Relaxed point defects in ZrTh3Sn4Ni4 (P-43m)

Each is one defect in a periodic cell, named by the atoms that it adds and removes. Nearby atoms may have rearranged, and its site needn't be the most stable one. Unless it was free, the lattice is the bulk crystal's, which may come from another functional.

One interstitial Sn atom (Ni16Sn17Th12Zr4, charge +2), loosely relaxed in r2SCAN+rVV10:
49
Lattice="6.4378 -6.4378 -6.4378 6.4378 6.4378 -6.4378 6.4378 -6.4378 6.4378" pbc="T T T"
Sn 12.862 -0.002 -9.65
Ni 11.271 1.514 -8.064
Ni 14.397 -1.599 -8.049
Zr 12.833 -0.058 -6.552
Sn 12.862 -3.286 -6.517
Th 9.655 -3.214 -6.467
Th 16.077 -3.249 -6.511
Sn 9.619 -0.005 -6.521
Th 9.615 3.215 -6.518
Sn 15.871 -6.419 -6.447
Sn 6.441 2.979 -6.435
Zr 6.632 -6.258 -6.246
Ni 11.303 -1.585 -4.986
Ni 14.379 -4.913 -4.898
Ni 7.984 1.519 -4.897
Ni 8.052 -4.819 -4.83
Sn 12.854 -6.5 -3.261
Th 16.078 -6.524 -3.267
Sn 9.636 -3.284 -3.258
Th 12.876 -3.315 -3.317
Sn 16.091 -3.311 -3.302
Sn 6.351 -0.003 -3.264
Th 9.533 -0.043 -3.346
Th 6.365 3.217 -3.262
Sn 9.591 3.153 -3.294
Th 9.649 -6.492 -3.232
Th 6.414 -3.213 -3.226
Ni 14.396 -8.044 -1.6
Ni 11.29 -4.993 -1.591
Ni 7.884 -1.569 -1.571
Ni 11.317 1.409 -1.565
Ni 4.816 1.514 -1.612
Ni 14.291 -1.525 -1.531
Sn 11.472 -1.396 -1.414
Zr 12.832 -6.547 -0.051
Sn 12.858 -9.673 -0.019
Sn 9.62 -6.497 -0.026
Sn 6.359 -3.286 -0.017
Th 9.559 -3.31 -0.017
Zr 6.331 -0.057 -0.05
Sn 3.228 -0.001 -0.016
Ni 11.343 -1.533 1.418
Ni 11.279 -8.048 1.516
Ni 7.985 -4.909 1.499
Ni 4.825 -1.604 1.518
Sn 6.434 -6.417 2.985
Th 9.608 -6.522 3.197
Sn 9.582 -3.309 3.198
Th 6.372 -3.247 3.198

One interstitial Sn atom (Ni16Sn17Th12Zr4, charge +4), loosely relaxed in r2SCAN+rVV10:
49
Lattice="6.4378 -6.4378 -6.4378 6.4378 6.4378 -6.4378 6.4378 -6.4378 6.4378" pbc="T T T"
Sn 12.785 0.008 -9.675
Ni 14.344 -1.588 -7.933
Th 9.454 -3.113 -6.637
Sn 9.643 0.046 -6.503
Sn 9.651 -6.422 -6.422
Zr 19.257 -6.426 -6.442
Sn 12.764 -3.259 -6.43
Th 16.022 -3.255 -6.435
Zr 12.829 -0.021 -6.425
Th 9.583 3.251 -6.447
Ni 14.379 -4.967 -4.967
Ni 7.989 -4.959 -4.948
Ni 7.907 1.588 -4.943
Ni 11.24 -8.031 -4.835
Ni 17.68 -8.011 -4.846
Ni 4.918 -1.578 -4.843
Ni 11.263 -1.619 -4.832
Sn 10.556 -4.192 -4.185
Sn 12.783 -6.424 -3.251
Th 16.032 -6.428 -3.261
Th 9.485 0.205 -3.344
Sn 16.076 -9.657 -3.217
Sn 3.596 -3.221 -3.22
Th 6.797 -3.221 -3.223
Th 13.336 -3.219 -3.22
Sn 6.347 -0.011 -3.206
Sn 12.779 -0.023 -3.192
Th 6.383 3.217 -3.222
Sn 9.63 3.216 -3.221
Th 9.481 -6.642 -3.096
Sn 10.505 -2.298 -2.299
Ni 14.331 -7.909 -1.583
Ni 4.917 -4.862 -1.6
Ni 11.263 -4.829 -1.613
Ni 4.8 1.573 -1.598
Ni 11.241 1.59 -1.609
Ni 1.497 -1.473 -1.473
Ni 7.985 -1.483 -1.497
Sn 12.758 -9.663 0.007
Zr 12.831 -6.417 -0.017
Sn 6.321 -3.215 -0.018
Sn 12.76 -3.182 -0.018
Zr 6.381 -0.013 0
Sn 9.654 -0.023 -0.026
Sn 9.642 -6.485 0.059
Th 9.459 -3.323 0.199
Ni 7.892 -4.972 1.578
Th 6.387 -3.222 3.215
Th 9.592 -6.451 3.257

Th in place of one Ni atom (Ni15Sn16Th13Zr4, charge +4), loosely relaxed in r2SCAN+rVV10:
48
Lattice="6.4378 -6.4378 -6.4378 6.4378 6.4378 -6.4378 6.4378 -6.4378 6.4378" pbc="T T T"
Ni 11.348 -1.528 -11.287
Th 12.913 -3.194 -9.566
Th 9.686 0.035 -9.564
Sn 9.702 -3.177 -9.482
Sn 12.876 -0.005 -9.415
Ni 11.366 -4.81 -7.925
Ni 8.074 -1.51 -7.932
Sn 9.882 -6.446 -6.414
Zr 12.92 -6.402 -6.376
Sn 12.878 -3.159 -6.397
Sn 6.43 -2.975 -6.419
Sn 9.714 0.005 -6.391
Zr 6.464 0.052 -6.387
Sn 16.031 -6.349 -6.33
Th 9.638 -3.238 -6.282
Sn 6.523 3.138 -6.336
Th 6.713 -6.153 -6.142
Ni 11.373 -7.946 -4.786
Ni 14.45 -4.834 -4.806
Ni 4.921 -1.504 -4.778
Ni 11.359 -1.518 -4.76
Ni 8.045 1.576 -4.808
Th 12.911 -9.594 -3.168
Th 9.641 -6.301 -3.215
Th 13.05 -3.262 -3.239
Th 6.563 -3.235 -3.213
Th 3.289 0.037 -3.167
Th 9.62 0.18 -3.233
Sn 9.7 -9.511 -3.146
Sn 12.885 -6.417 -3.134
Sn 3.364 -3.178 -3.146
Sn 9.761 -3.111 -3.085
Sn 6.466 0.008 -3.138
Ni 11.337 -11.294 -1.512
Ni 8.065 -7.945 -1.484
Ni 4.925 -4.812 -1.486
Ni 11.356 -4.779 -1.495
Ni 1.576 -1.537 -1.512
Ni 8.095 -1.518 -1.493
Zr 11.404 -1.481 -1.447
Sn 9.716 -6.416 0.03
Sn 6.459 -3.16 0.023
Th 9.684 -9.589 0.064
Zr 6.474 -6.401 0.067
Th 3.293 -3.194 0.063
Th 9.616 -3.263 0.199
Ni 8.044 -4.834 1.596
Sn 6.522 -6.353 3.181

Th in place of one Sn atom (Ni16Sn15Th13Zr4, charge +4), loosely relaxed in r2SCAN+rVV10:
48
Lattice="6.4378 -6.4378 -6.4378 6.4378 6.4378 -6.4378 6.4378 -6.4378 6.4378" pbc="T T T"
Ni 11.285 -1.595 -11.278
Th 12.819 -3.261 -9.613
Sn 16.038 -3.238 -9.621
Th 9.656 0.001 -9.636
Sn 12.87 -0.038 -9.637
Ni 17.724 -4.875 -7.993
Ni 7.999 -1.564 -7.981
Ni 14.418 -1.586 -8.001
Zr 12.862 0.001 -6.451
Zr 13.058 -6.445 -6.396
Sn 16.094 -6.439 -6.412
Zr 19.126 -6.439 -6.394
Sn 12.881 -3.221 -6.385
Th 9.649 -3.116 -6.388
Zr 6.45 -0.005 -6.45
Sn 9.658 0.009 -6.417
Th 9.662 3.12 -6.385
Sn 6.425 3.211 -6.383
Ni 11.274 -7.894 -4.97
Ni 8.042 -4.988 -4.968
Ni 4.917 -1.584 -4.894
Ni 11.337 -1.561 -4.855
Ni 7.976 1.557 -4.853
Ni 14.463 -4.847 -4.844
Sn 16.029 -9.658 -3.196
Th 12.834 -9.627 -3.233
Th 9.655 -6.448 -3.241
Sn 12.877 -6.406 -3.201
Th 6.49 -3.255 -3.236
Sn 3.284 -3.226 -3.194
Sn 9.713 -3.216 -3.187
Th 12.935 -3.18 -3.175
Sn 6.44 -0.054 -3.203
Th 9.655 -0.003 -3.198
Ni 11.333 -4.859 -1.569
Ni 8.031 -1.568 -1.554
Ni 4.862 1.506 -1.553
Ni 4.881 -4.872 -1.547
Ni 1.579 -1.511 -1.548
Th 3.218 0.008 -0.251
Sn 9.658 -6.443 -0.128
Th 9.661 -9.653 0.013
Sn 12.879 -9.683 -0.023
Sn 6.437 -3.2 -0.024
Th 9.648 -3.229 0.009
Ni 7.964 -4.861 1.542
Th 9.656 -6.446 2.921
Sn 6.431 -6.391 3.235

Zr in place of one Ni atom (Ni15Sn16Th12Zr5, charge +1, atomic moments summing to 0.6 μB), loosely relaxed in r2SCAN+rVV10:
48
Lattice="6.4378 -6.4378 -6.4378 6.4378 6.4378 -6.4378 6.4378 -6.4378 6.4378" pbc="T T T"
Sn 16.08 -3.218 -9.654
Sn 12.819 -0.071 -9.485
Ni 14.443 -1.591 -7.939
Ni 11.271 1.545 -7.947
Th 9.689 -3.206 -6.455
Sn 12.876 -3.23 -6.425
Th 16.086 -3.219 -6.431
Zr 6.436 0.004 -6.42
Sn 9.642 -0.013 -6.443
Zr 12.859 -0.012 -6.405
Th 9.646 3.194 -6.43
Ni 14.428 -4.885 -4.869
Ni 11.329 -1.551 -4.888
Ni 7.979 1.552 -4.878
Zr 7.949 -4.915 -4.815
Sn 12.86 0.002 -3.281
Th 12.867 -9.65 -3.205
Th 9.695 -6.454 -3.172
Th 16.083 -6.456 -3.226
Sn 12.881 -6.442 -3.2
Th 6.418 -3.21 -3.169
Sn 9.694 -3.165 -3.186
Th 12.874 -3.226 -3.214
Sn 16.084 -3.242 -3.214
Sn 6.423 -0.014 -3.211
Th 9.634 0.004 -3.23
Th 6.433 3.191 -3.208
Ni 14.443 -7.974 -1.576
Ni 14.436 -1.601 -1.613
Ni 4.9 1.539 -1.57
Ni 11.24 1.554 -1.63
Ni 11.341 -4.918 -1.518
Ni 7.969 -1.545 -1.53
Zr 12.719 -0.141 -0.219
Sn 12.814 -9.576 -0.031
Sn 9.654 -6.44 0.026
Sn 12.867 -3.254 0.007
Sn 6.428 -3.228 0.025
Th 9.647 -3.218 0.004
Sn 3.304 -0.059 -0.025
Zr 6.439 -0.012 0.009
Sn 9.604 0.002 -0.01
Ni 11.28 -7.985 1.589
Ni 7.997 -4.874 1.57
Ni 4.904 -1.585 1.585
Ni 11.271 -1.591 1.556
Th 9.643 -6.457 3.227
Sn 9.646 -3.238 3.217

Ni in place of one Th atom (Ni17Sn16Th11Zr4, charge -1, atomic moments summing to 2.4 μB), loosely relaxed in r2SCAN+rVV10:
48
Lattice="6.4378 -6.4378 -6.4378 6.4378 6.4378 -6.4378 6.4378 -6.4378 6.4378" pbc="T T T"
Ni 11.318 -1.573 -11.298
Th 9.684 0.055 -9.676
Sn 9.665 -3.189 -9.633
Ni 11.302 -4.858 -7.977
Ni 8.025 -1.523 -7.986
Sn 9.692 0.018 -6.454
Sn 9.609 -6.421 -6.415
Zr 12.867 -6.421 -6.431
Zr 19.265 -6.403 -6.413
Th 9.662 -3.213 -6.394
Sn 12.882 -3.185 -6.425
Zr 6.454 0.03 -6.397
Sn 6.454 3.237 -6.416
Sn 6.437 -3.193 -6.345
Ni 11.307 -7.973 -4.864
Ni 7.958 -4.854 -4.855
Ni 14.419 -4.862 -4.857
Ni 4.881 -1.573 -4.861
Ni 11.33 -1.518 -4.881
Ni 8.023 1.581 -4.875
Ni 5.682 -4.001 -3.966
Sn 9.661 -9.612 -3.213
Th 12.882 -9.641 -3.229
Sn 6.45 -6.364 -3.206
Th 9.67 -6.375 -3.203
Sn 12.887 -6.429 -3.197
Sn 3.294 -3.184 -3.218
Sn 9.423 -3.175 -3.191
Th 12.842 -3.202 -3.199
Sn 6.453 -0.194 -3.192
Th 3.252 0.026 -3.201
Th 9.659 0.027 -3.216
Th 6.444 3.199 -3.204
Ni 4.898 -4.843 -1.601
Ni 8.015 -7.984 -1.536
Ni 11.328 -4.879 -1.529
Ni 1.544 -1.521 -1.523
Ni 8.036 -1.488 -1.497
Sn 6.462 -3.178 -0.164
Th 9.677 -9.672 0.023
Zr 6.457 -6.391 0.023
Sn 9.688 -6.449 0.022
Th 3.256 -3.215 0
Th 9.665 -3.219 0.008
Sn 9.631 0.002 -0.005
Ni 8.023 -4.871 1.58
Sn 6.452 -6.423 3.232
Ni 4.879 -4.864 4.865

Ni in place of one Zr atom (Ni17Sn16Th12Zr3, charge +2, atomic moments summing to 1.8 μB), loosely relaxed in r2SCAN+rVV10:
48
Lattice="6.4378 -6.4378 -6.4378 6.4378 6.4378 -6.4378 6.4378 -6.4378 6.4378" pbc="T T T"
Th 9.702 -0.078 -9.658
Th 12.876 -3.131 -9.644
Ni 11.329 -4.855 -8.015
Ni 8.017 -1.533 -8.009
Sn 16.069 -6.366 -6.459
Zr 12.87 -6.422 -6.426
Sn 9.631 -6.345 -6.398
Sn 6.458 -3.415 -6.412
Sn 12.895 -3.262 -6.427
Th 9.667 -3.153 -6.44
Zr 6.44 -0.029 -6.431
Sn 9.647 0.082 -6.445
Ni 11.344 -7.984 -4.869
Ni 4.861 -1.533 -4.852
Ni 11.333 -1.538 -4.906
Ni 8.005 1.575 -4.867
Ni 8.113 -4.776 -4.758
Ni 14.451 -4.841 -4.834
Th 12.873 -9.599 -3.181
Th 9.678 -6.52 -3.194
Sn 12.908 -6.383 -3.207
Sn 6.473 -6.346 -3.241
Sn 9.65 -3.305 -3.222
Sn 16.08 -3.295 -3.211
Th 6.431 -3.153 -3.204
Th 12.846 -3.155 -3.199
Th 3.213 -0.078 -3.169
Th 9.645 -0.092 -3.226
Sn 6.426 0.083 -3.224
Sn 9.655 3.132 -3.217
Ni 11.254 1.542 -1.618
Ni 8.004 -7.984 -1.527
Ni 4.856 -4.856 -1.543
Ni 11.325 -4.925 -1.546
Ni 7.964 -1.536 -1.537
Ni 14.361 -1.546 -1.528
Ni 12.115 -0.809 -0.76
Th 9.69 -9.6 0.002
Zr 6.445 -6.422 -0.002
Sn 9.665 -6.383 0.037
Sn 6.443 -3.262 0.023
Sn 12.871 -3.325 0.001
Th 9.672 -3.156 -0.028
Th 3.227 -3.131 0.003
Ni 11.342 -1.548 1.489
Ni 8.037 -4.841 1.579
Sn 6.412 -6.364 3.196
Sn 9.661 -3.295 3.207

Ni in place of one Zr atom (Ni17Sn16Th12Zr3, charge -2, atomic moments summing to 1.8 μB), loosely relaxed in r2SCAN+rVV10:
48
Lattice="6.4378 -6.4378 -6.4378 6.4378 6.4378 -6.4378 6.4378 -6.4378 6.4378" pbc="T T T"
Th 12.871 -3.169 -9.633
Th 9.695 -0.014 -9.641
Ni 11.336 -4.865 -7.997
Ni 8 -1.533 -7.996
Th 9.67 -3.191 -6.451
Sn 9.602 -6.397 -6.409
Zr 12.865 -6.432 -6.429
Sn 16.068 -6.413 -6.429
Sn 6.464 -3.292 -6.408
Sn 12.902 -3.222 -6.42
Zr 6.438 -0.018 -6.434
Sn 9.651 0.037 -6.424
Sn 6.458 3.171 -6.417
Ni 11.34 -7.987 -4.865
Ni 4.876 -1.532 -4.873
Ni 11.336 -1.54 -4.917
Ni 14.449 -4.839 -4.838
Ni 8.028 1.571 -4.841
Ni 8.122 -4.729 -4.75
Sn 6.461 -6.398 -3.268
Th 12.871 -9.629 -3.177
Th 9.666 -6.444 -3.205
Sn 12.897 -6.417 -3.205
Th 6.416 -3.191 -3.202
Sn 9.632 -3.227 -3.237
Th 12.829 -3.188 -3.19
Sn 16.059 -3.228 -3.215
Th 3.231 -0.013 -3.178
Sn 6.445 0.038 -3.22
Th 9.677 -0.039 -3.194
Sn 9.654 3.195 -3.216
Ni 14.424 -1.6 -1.584
Ni 11.265 1.555 -1.606
Ni 8.006 -7.988 -1.533
Ni 4.873 -4.867 -1.533
Ni 11.331 -4.928 -1.542
Ni 7.953 -1.541 -1.537
Ni 12.031 -0.879 -0.836
Th 9.695 -9.629 -0.001
Zr 6.443 -6.433 -0.005
Sn 9.666 -6.416 0.023
Th 3.24 -3.17 0.003
Sn 6.452 -3.222 0.029
Th 9.683 -3.187 -0.045
Ni 11.289 -1.596 1.545
Ni 8.035 -4.838 1.576
Sn 6.445 -6.414 3.2
Sn 9.655 -3.227 3.189

Ni in place of one Zr atom (Ni17Sn16Th12Zr3, charge +1, atomic moments summing to 2.5 μB), loosely relaxed in r2SCAN+rVV10:
48
Lattice="6.4378 -6.4378 -6.4378 6.4378 6.4378 -6.4378 6.4378 -6.4378 6.4378" pbc="T T T"
Th 9.697 -0.047 -9.653
Th 12.874 -3.148 -9.641
Ni 8.005 -1.533 -7.996
Ni 11.293 1.578 -7.988
Sn 16.076 -6.378 -6.453
Sn 9.618 -6.367 -6.402
Zr 12.867 -6.43 -6.429
Sn 6.458 -3.374 -6.413
Sn 12.895 -3.255 -6.425
Th 9.667 -3.168 -6.445
Zr 6.441 -0.028 -6.431
Sn 9.646 0.064 -6.44
Sn 6.44 3.122 -6.431
Ni 11.344 -7.988 -4.871
Ni 4.875 -1.532 -4.867
Ni 11.33 -1.544 -4.911
Ni 8.116 -4.77 -4.756
Ni 14.455 -4.842 -4.831
Ni 8.022 1.573 -4.849
Sn 6.47 -6.367 -3.253
Th 12.876 -9.608 -3.182
Th 9.675 -6.483 -3.196
Sn 12.903 -6.395 -3.209
Sn 9.646 -3.27 -3.226
Sn 16.075 -3.261 -3.211
Th 6.426 -3.168 -3.204
Th 12.844 -3.166 -3.196
Th 9.656 -0.06 -3.216
Th 3.218 -0.045 -3.174
Sn 6.431 0.064 -3.225
Sn 9.656 3.163 -3.215
Ni 11.316 -4.923 -1.555
Ni 14.382 -1.563 -1.551
Ni 11.259 1.546 -1.612
Ni 4.884 1.579 -1.579
Ni 8.001 -7.988 -1.527
Ni 7.961 -1.545 -1.542
Ni 12.109 -0.842 -0.763
Th 9.689 -9.608 0.005
Zr 6.442 -6.43 -0.004
Sn 9.662 -6.394 0.032
Sn 6.446 -3.256 0.024
Th 9.677 -3.167 -0.027
Th 3.23 -3.149 0.002
Ni 11.321 -1.564 1.511
Ni 8.039 -4.842 1.583
Sn 6.418 -6.378 3.204
Sn 9.661 -3.26 3.203

Ni in place of one Zr atom (Ni17Sn16Th12Zr3, charge +3, atomic moments summing to 2.8 μB), loosely relaxed in r2SCAN+rVV10:
48
Lattice="6.4378 -6.4378 -6.4378 6.4378 6.4378 -6.4378 6.4378 -6.4378 6.4378" pbc="T T T"
Sn 12.86 -0.056 -9.657
Th 9.654 0.084 -9.652
Th 16.111 -3.29 -6.455
Th 9.65 3.186 -6.451
Th 9.645 -3.285 -6.444
Sn 12.879 -3.17 -6.441
Sn 6.442 -3.141 -6.436
Sn 9.645 -0.053 -6.421
Zr 12.874 -0.002 -6.44
Sn 6.439 3.348 -6.44
Ni 6.45 6.331 -6.427
Ni 7.85 -5.004 -5.028
Ni 11.301 -8.007 -4.851
Ni 17.76 -7.964 -4.891
Ni 14.423 -4.874 -4.886
Ni 11.283 -1.569 -4.864
Ni 8.008 1.557 -4.871
Th 9.626 -6.342 -3.253
Sn 16.087 -9.561 -3.225
Sn 9.632 -9.544 -3.247
Sn 12.861 -6.493 -3.22
Th 6.435 -3.285 -3.233
Th 12.876 -3.252 -3.218
Sn 9.668 -3.105 -3.21
Sn 6.457 -0.053 -3.234
Sn 12.899 -0.061 -3.228
Th 3.227 0.085 -3.224
Th 9.695 0.098 -3.183
Th 6.429 3.185 -3.228
Ni 8.028 -8.007 -1.578
Ni 14.452 -7.988 -1.583
Ni 11.302 -4.881 -1.577
Ni 8.014 -1.569 -1.596
Ni 4.894 1.556 -1.558
Ni 4.883 -4.882 -1.547
Ni 11.487 -11.472 -1.391
Sn 9.658 -6.492 -0.017
Zr 12.874 -6.411 -0.004
Th 9.66 -3.252 -0.004
Sn 6.437 -3.17 0
Sn 3.222 -0.056 -0.018
Sn 9.65 -0.061 0.021
Zr 6.439 -0.002 -0.005
Ni 7.992 -4.874 1.544
Ni 11.295 -7.989 1.574
Sn 9.654 -9.562 3.208
Th 6.425 -3.29 3.234
Ni 7.988 -7.964 4.882

Ni in place of one Zr atom (Ni17Sn16Th12Zr3, charge -1, atomic moments summing to 2.5 μB), loosely relaxed in r2SCAN+rVV10:
48
Lattice="6.4378 -6.4378 -6.4378 6.4378 6.4378 -6.4378 6.4378 -6.4378 6.4378" pbc="T T T"
Th 12.881 -3.162 -9.632
Th 9.694 -0.028 -9.65
Ni 11.325 -4.856 -8.012
Ni 7.998 -1.535 -7.99
Sn 9.623 -6.385 -6.409
Zr 12.871 -6.431 -6.432
Sn 16.075 -6.395 -6.441
Sn 6.458 -3.321 -6.414
Th 9.664 -3.183 -6.447
Sn 12.892 -3.236 -6.418
Zr 6.438 -0.026 -6.434
Sn 9.65 0.05 -6.437
Sn 6.449 3.146 -6.422
Ni 11.352 -7.985 -4.875
Ni 4.883 -1.535 -4.873
Ni 11.336 -1.543 -4.921
Ni 8.117 -4.76 -4.754
Ni 14.458 -4.839 -4.826
Ni 8.031 1.571 -4.841
Th 12.874 -9.62 -3.184
Th 9.669 -6.465 -3.202
Sn 6.463 -6.385 -3.248
Sn 12.898 -6.405 -3.207
Sn 9.642 -3.251 -3.229
Th 6.426 -3.182 -3.207
Th 12.841 -3.173 -3.188
Sn 16.072 -3.245 -3.208
Th 3.221 -0.03 -3.177
Sn 6.435 0.05 -3.222
Th 9.659 -0.04 -3.212
Sn 9.657 3.184 -3.215
Ni 11.315 -4.925 -1.556
Ni 14.397 -1.585 -1.559
Ni 11.25 1.56 -1.621
Ni 7.997 -7.985 -1.52
Ni 4.86 -4.855 -1.547
Ni 7.951 -1.543 -1.535
Ni 12.057 -0.881 -0.815
Th 9.687 -9.62 0.004
Zr 6.439 -6.43 0
Sn 9.665 -6.405 0.027
Th 3.239 -3.161 0.009
Sn 6.453 -3.236 0.021
Th 9.682 -3.174 -0.031
Ni 11.312 -1.585 1.526
Ni 8.045 -4.839 1.587
Sn 6.43 -6.396 3.203
Sn 9.663 -3.245 3.2

Ni in place of one Zr atom (Ni17Sn16Th12Zr3, charge -3, atomic moments summing to 1 μB), loosely relaxed in r2SCAN+rVV10:
48
Lattice="6.4378 -6.4378 -6.4378 6.4378 6.4378 -6.4378 6.4378 -6.4378 6.4378" pbc="T T T"
Th 12.878 -3.184 -9.643
Th 9.687 0.001 -9.629
Ni 11.348 -4.869 -7.99
Ni 8.002 -1.532 -7.992
Th 9.667 -3.204 -6.453
Sn 9.594 -6.414 -6.419
Zr 12.868 -6.43 -6.43
Sn 16.065 -6.426 -6.396
Sn 6.461 -3.273 -6.41
Sn 12.895 -3.215 -6.421
Zr 6.445 -0.007 -6.427
Sn 9.65 0.023 -6.412
Sn 6.459 3.223 -6.423
Ni 11.34 -7.988 -4.863
Ni 4.881 -1.529 -4.872
Ni 11.323 -1.544 -4.922
Ni 14.439 -4.839 -4.834
Ni 8.118 -4.735 -4.753
Ni 8.032 1.569 -4.84
Sn 6.455 -6.412 -3.276
Th 12.875 -9.64 -3.182
Th 9.663 -6.43 -3.21
Sn 12.893 -6.427 -3.204
Th 6.416 -3.204 -3.205
Sn 9.629 -3.209 -3.239
Th 12.824 -3.196 -3.188
Sn 16.057 -3.218 -3.212
Th 3.243 0.002 -3.186
Sn 6.46 0.024 -3.222
Th 9.7 -0.022 -3.172
Sn 9.657 3.212 -3.213
Ni 11.259 -11.247 -1.61
Ni 14.448 -1.641 -1.626
Ni 7.948 -1.548 -1.552
Ni 8.009 -7.987 -1.533
Ni 4.883 -4.87 -1.522
Ni 11.341 -4.932 -1.531
Ni 11.981 -0.871 -0.876
Th 9.689 -9.636 0.005
Zr 6.443 -6.428 -0.001
Sn 9.668 -6.422 0.021
Th 3.233 -3.186 0.007
Sn 6.455 -3.216 0.023
Th 9.689 -3.19 -0.045
Ni 8.036 -4.838 1.569
Ni 11.251 -1.637 1.583
Sn 6.478 -6.435 3.204
Sn 9.659 -3.218 3.187

Sn in place of one Ni atom (Ni15Sn17Th12Zr4, charge +2), loosely relaxed in r2SCAN+rVV10:
48
Lattice="6.4378 -6.4378 -6.4378 6.4378 6.4378 -6.4378 6.4378 -6.4378 6.4378" pbc="T T T"
Sn 9.664 -3.229 -9.59
Sn 12.798 -0.089 -9.502
Ni 11.312 -4.852 -7.965
Ni 8.023 -1.55 -7.962
Zr 12.905 -6.405 -6.402
Sn 15.998 -6.41 -6.424
Th 9.694 -3.173 -6.356
Sn 12.879 -3.193 -6.446
Th 16.066 -3.2 -6.427
Zr 6.482 0.039 -6.399
Sn 9.695 0.01 -6.44
Sn 6.452 3.11 -6.427
Th 9.666 3.191 -6.435
Sn 7.618 -5.226 -5.264
Ni 14.434 -4.866 -4.865
Ni 4.919 -1.551 -4.856
Ni 11.378 -1.505 -4.916
Ni 8.012 1.558 -4.87
Ni 11.319 -7.967 -4.849
Sn 9.667 -9.584 -3.216
Sn 12.883 -6.428 -3.187
Th 16.07 -6.444 -3.213
Th 9.697 -6.341 -3.184
Sn 3.292 -3.228 -3.218
Th 6.528 -3.171 -3.186
Th 12.922 -3.208 -3.225
Sn 6.441 0.009 -3.187
Th 9.666 0.049 -3.213
Th 6.45 3.191 -3.212
Sn 9.798 -3.088 -3.085
Ni 8.032 -7.966 -1.56
Ni 4.916 -4.852 -1.57
Ni 14.474 -1.622 -1.605
Ni 11.257 1.599 -1.624
Ni 11.374 -4.919 -1.507
Ni 7.964 -1.502 -1.502
Zr 12.491 -0.407 -0.389
Sn 12.776 -9.468 -0.104
Sn 3.379 -0.089 -0.083
Zr 6.479 -6.405 0.022
Sn 9.695 -6.427 0.004
Sn 6.434 -3.193 -0.003
Th 9.655 -3.207 0.038
Ni 8.016 -4.865 1.552
Ni 11.276 -1.623 1.596
Sn 6.455 -6.409 3.117
Th 9.667 -6.444 3.19
Th 6.454 -3.2 3.186

Sn in place of one Ni atom (Ni15Sn17Th12Zr4, charge +4), relaxed in r2SCAN+rVV10:
48
Lattice="6.4378 -6.4378 -6.4378 6.4378 6.4378 -6.4378 6.4378 -6.4378 6.4378" pbc="T T T"
Sn 12.812 -0.083 -9.499
Ni 11.313 -4.877 -7.988
Ni 8.002 -1.535 -7.987
Ni 8.01 4.856 -8.009
Th 9.759 -3.106 -6.521
Sn 9.661 0.028 -6.453
Sn 12.898 -3.223 -6.445
Th 16.077 -3.216 -6.426
Zr 6.442 0.061 -6.439
Th 9.653 3.195 -6.427
Sn 7.915 -4.984 -4.965
Ni 11.338 -7.998 -4.875
Ni 14.435 -4.886 -4.889
Ni 11.32 -1.551 -4.881
Ni 4.897 -1.533 -4.882
Ni 7.995 1.555 -4.886
Ni 4.873 4.857 -4.871
Sn 12.869 0.004 -3.258
Sn 12.908 -6.43 -3.229
Th 16.082 -6.432 -3.234
Sn 9.72 -3.166 -3.158
Th 12.902 -3.221 -3.239
Sn 16.084 -3.216 -3.213
Sn 6.429 0.028 -3.22
Th 9.639 0.019 -3.243
Th 6.451 3.196 -3.229
Sn 9.67 3.19 -3.209
Th 9.772 -6.546 -3.108
Th 6.358 -3.108 -3.124
Ni 4.892 -4.877 -1.569
Ni 11.286 -4.858 -1.593
Ni 8.002 -1.555 -1.563
Ni 11.297 1.571 -1.582
Ni 8.007 -8 -1.544
Zr 12.661 -0.21 -0.22
Sn 12.801 -9.476 -0.082
Sn 3.381 -0.082 -0.069
Zr 6.44 -6.441 0.049
Sn 9.651 -6.431 0.028
Sn 12.865 -3.251 -0.016
Sn 6.437 -3.223 0.016
Th 9.643 -3.221 0.024
Zr 6.492 -0.003 -0.003
Sn 9.622 0.004 -0.013
Ni 7.991 -4.886 1.555
Th 9.649 -6.432 3.201
Th 6.453 -3.215 3.195
Sn 9.666 -3.215 3.206
